Relaxed structures: GaAs0.4375Sb0.5625/Al0.625Ga0.375As0.5Sb0.5 on InP(001)

Each layer is strained to the substrate's lattice, and an alloy is one quasirandom cell.

A superlattice of the two layers (Al13As21Ga35Sb27), relaxed in r2SCAN:
96
Lattice="8.3226 0 0 0 8.3226 0 0 0 35.5094" pbc="T T T"
Ga 4.173 4.23 0.597
Ga 8.299 4.168 0.63
Ga 4.06 8.274 0.721
Ga 0.106 8.316 0.767
Sb 2.076 4.162 2.145
As 2.085 0.009 2.204
Sb 6.243 0.004 2.22
Sb 6.238 4.156 2.214
Ga 2.076 6.327 3.609
Ga 2.033 2.01 3.661
Ga 6.323 2.076 3.815
Ga 6.241 6.242 3.77
As 0.071 2.065 5.173
Sb 0.057 6.249 5.241
Sb 4.1 6.252 5.25
Sb 4.12 2.067 5.25
Ga 0.1 0.116 6.685
Ga 0.111 4.038 6.673
Ga 4.051 0 6.823
Ga 4.039 4.158 6.803
As 2.034 0.031 8.21
Sb 6.276 0.033 8.199
As 2.035 4.125 8.21
Sb 6.273 4.126 8.201
Ga 1.984 6.24 9.541
Ga 2.067 2.078 9.63
Ga 6.365 6.252 9.711
Ga 6.243 2.067 9.805
As 0.046 2.068 11.076
As 4.108 2.059 11.074
Sb 4.126 6.249 11.094
As 0.064 6.254 11.08
Ga 0.043 4.156 12.406
Ga 0.096 0.007 12.471
Ga 4.135 4.032 12.515
Ga 4.054 0.115 12.581
Sb 6.277 0.04 13.999
As 2.034 0.052 13.989
Sb 6.287 4.11 13.992
Sb 2.049 4.125 14.05
Ga 2.078 6.371 15.399
Ga 6.24 6.235 15.491
Ga 1.957 1.964 15.551
Ga 6.394 2.075 15.638
Sb 4.147 2.042 17.006
Sb 0.029 6.277 17.007
Sb 4.127 6.275 17.008
As 0.042 2.041 17.115
Ga 0.107 4.104 18.481
Al 4.037 4.151 18.538
Ga 4.167 0.007 18.619
Al 0.004 0.065 18.598
As 2.084 0.002 19.965
As 2.068 4.161 19.98
Sb 6.251 4.159 19.977
As 6.242 8.317 19.975
Ga 2.086 2.072 21.327
Al 2.141 6.256 21.348
Ga 6.239 1.963 21.424
Ga 6.187 6.351 21.462
As 4.121 6.293 22.835
Sb 0.033 2.04 22.939
Sb 4.13 2.058 22.936
Sb 0.032 6.282 22.938
Al 4.153 4.317 24.301
Al 4.052 8.192 24.42
Al 8.315 4.162 24.466
Ga 0.117 8.32 24.562
Sb 2.127 4.193 25.972
Sb 6.181 4.208 25.976
As 2.133 8.273 25.971
Sb 6.213 8.287 25.959
Al 2.194 1.959 27.389
Al 6.106 2.078 27.504
Al 2.088 6.347 27.503
Al 6.245 6.257 27.618
As 4.111 2.043 28.922
Sb 0.024 2.06 28.915
As 0.041 6.284 28.917
As 4.128 6.274 28.91
Al 4.054 4.166 30.223
Ga 0.113 4.277 30.342
Ga 4.15 8.311 30.333
Al 0.009 8.212 30.436
As 2.131 4.204 31.745
As 6.204 8.266 31.733
Sb 6.213 4.196 31.75
As 2.117 8.286 31.751
Ga 2.085 2.082 33.049
Ga 6.243 1.955 33.125
Al 2.209 6.25 33.174
Ga 6.102 6.349 33.279
Sb 4.141 2.052 34.647
Sb 0.025 2.038 34.65
Sb 0.015 6.287 34.651
As 4.121 6.287 34.741
